Relaxed structures from a DFT study of interstitial H in amorphous In-Ga-Zn oxide (In:Ga:Zn = 1:4:1)

They can include metastable forms and reference structures, such as a clean host or a free molecule. Learned potentials proposed many of the starting structures, and made any amorphous part.

A periodic cell (Ga48HIn12O102Zn12, charge -1), relaxed in HSE06:
175
Lattice="12.9534 0 0 0 12.9534 0 0 0 12.9534" pbc="T T T"
O 4.686 5.414 0.044
O 3.703 12.08 0.033
Zn 9.253 3.762 0.132
O 12.209 5.293 0.072
H 11.439 2.544 0.274
O 1.75 8.996 0.329
Ga 0.322 10.141 0.342
O 8.842 9.291 0.357
O 9.956 6.75 0.602
O 2.67 3.429 0.91
O 10.882 2.981 0.97
Ga 2.909 5.357 1.081
O 7.269 6.794 1.201
Zn 10.585 8.48 1.229
Zn 7.343 10.053 1.417
Zn 5.418 6.885 1.451
O 1.324 0.258 1.579
Ga 9.626 12.538 1.623
O 5.852 3.564 1.781
In 12.49 4.575 1.95
In 2.951 11.96 1.917
O 3.628 6.819 2.035
Zn 2.783 8.612 2.014
O 11.436 0.004 2.104
O 0.626 10.742 2.102
O 9.238 1.294 2.228
In 7.553 2.446 2.21
In 9.103 5.513 2.227
O 1.465 5.27 2.39
O 8.303 11.526 2.353
Ga 11.1 1.834 2.503
In 1.97 2.106 2.503
O 12.876 2.614 2.467
O 3.688 10.22 2.506
O 3.652 0.778 2.85
O 6.393 9.057 2.834
O 11.211 8.867 2.957
Ga 0.017 12.363 2.951
O 11.275 5.464 3.344
O 1.462 8.019 3.311
O 6.645 0.897 3.445
Zn 5.939 4.523 3.472
O 8.89 7.236 3.483
In 0.076 9.413 3.736
Ga 1.821 6.333 3.836
Ga 7.144 7.681 3.765
Ga 4.966 1.437 3.917
O 7.732 3.76 3.943
Zn 4.947 9.884 3.911
Ga 7.696 12.361 3.875
O 5.856 6.366 3.976
O 1.07 0.456 4.091
O 4.729 3.215 4.267
Ga 10.031 8.44 4.283
O 11.171 1.978 4.352
O 1.794 3.047 4.382
O 12.274 11.325 4.399
Zn 0.134 2.094 4.818
O 3.246 5.63 4.816
O 6.593 11.205 4.816
O 9.162 12.702 4.939
Ga 11.786 5.933 5.017
O 9.252 9.927 4.989
Ga 3.222 3.807 5.123
O 4.026 8.456 5.118
Zn 2.588 12.82 5.142
O 0.677 6.132 5.349
O 3.619 11.125 5.257
Ga 4.617 6.753 5.358
O 11.209 7.652 5.484
O 4.381 0.821 5.616
Ga 10.144 1.198 5.614
O 7.271 8.136 5.59
O 1.058 9.668 5.67
Ga 7.942 3.67 5.751
Ga 2.879 9.586 6.026
Ga 7.533 9.927 5.98
Ga 10.016 11.343 6.049
Ga 0.099 11.237 6.08
O 11.348 4.84 6.408
O 8.43 5.32 6.428
In 5.257 11.913 6.378
O 9.146 2.418 6.512
O 1.349 12.445 6.648
O 6.578 2.894 6.721
O 12.709 2.066 6.78
O 3.526 3.288 6.85
O 11.538 10.485 6.836
O 10.882 12.941 6.828
O 5.376 6.078 6.898
Ga 5.002 2.024 6.988
O 5.908 10.03 7.005
Ga 1.26 6.139 7.141
In 7.233 6.847 7.246
O 8.639 10.83 7.236
In 11.633 8.566 7.383
O 6.377 0.396 7.501
Ga 12.256 3.673 7.54
O 2.956 6.408 7.687
Ga 0.668 0.757 7.763
O 0.984 4.415 7.753
In 9.921 5.463 7.89
O 2.897 9.397 7.863
In 7.877 1.745 8.133
O 0.186 7.334 8.066
O 4.249 11.96 8.218
Ga 2.366 3.304 8.333
O 10.107 7.565 8.254
Ga 4.469 5.402 8.466
O 7.313 8.453 8.639
O 4.419 1.653 8.726
Ga 10.967 0.126 8.767
Ga 6.127 9.834 8.785
O 12.759 12.478 8.818
O 9.107 0.127 8.94
O 1.475 1.852 8.959
O 5.927 4.227 9.007
O 11.23 4.263 8.954
Zn 3.312 7.831 9.006
Ga 8.516 11.341 9.001
O 8.215 6.117 9.064
Ga 3.305 10.702 9.056
Ga 5.519 0.054 9.204
O 8.632 3.39 9.235
O 3.459 4.134 9.494
O 6.766 11.415 9.529
O 11.413 1.772 9.571
Ga 8.862 8.022 9.603
O 12.452 9.557 9.648
O 4.725 6.692 9.79
Ga 4.983 2.921 9.93
Ga 7.473 4.679 9.891
Ga 0.212 7.901 9.863
O 4.696 9.626 9.98
O 9.152 9.919 10.029
O 6.639 1.585 10.072
Ga 10.227 3.131 10.162
Ga 0.028 11.241 10.226
O 2.076 11.418 10.18
O 1.951 8.058 10.39
Zn 0.252 2.088 10.549
O 11.05 11.942 10.514
O 4.687 12.633 10.822
O 12.418 6.537 10.861
O 9.5 7.426 11.231
O 1.214 3.683 11.273
O 9.396 1.715 11.383
O 9.993 4.5 11.449
Ga 2.922 12.579 11.361
O 6.698 5.026 11.514
Ga 5.403 6.438 11.487
O 6.755 7.851 11.559
Ga 10.675 0.427 11.654
O 2.031 1.183 11.715
Ga 7.575 1.447 11.679
Ga 5.483 9.202 11.666
O 4.574 2.889 11.753
Ga 0.574 5.315 11.776
In 10.098 10.302 11.809
Ga 10.791 6.14 11.931
O 12.115 1.45 12.145
Ga 2.722 2.889 12.096
Ga 2.491 7.846 12.104
O 0.392 11.527 12.081
O 4.301 7.961 12.325
Ga 5.513 12.167 12.43
O 2.039 6.11 12.538
Ga 8.26 7.565 12.746
O 6.913 0.228 12.828
O 6.075 10.457 12.808
O 9.884 12.161 12.828
Zn 0.498 0.365 12.872
O 7.488 2.88 12.882
Ga 5.833 3.902 12.898
O 11.665 9.405 12.852
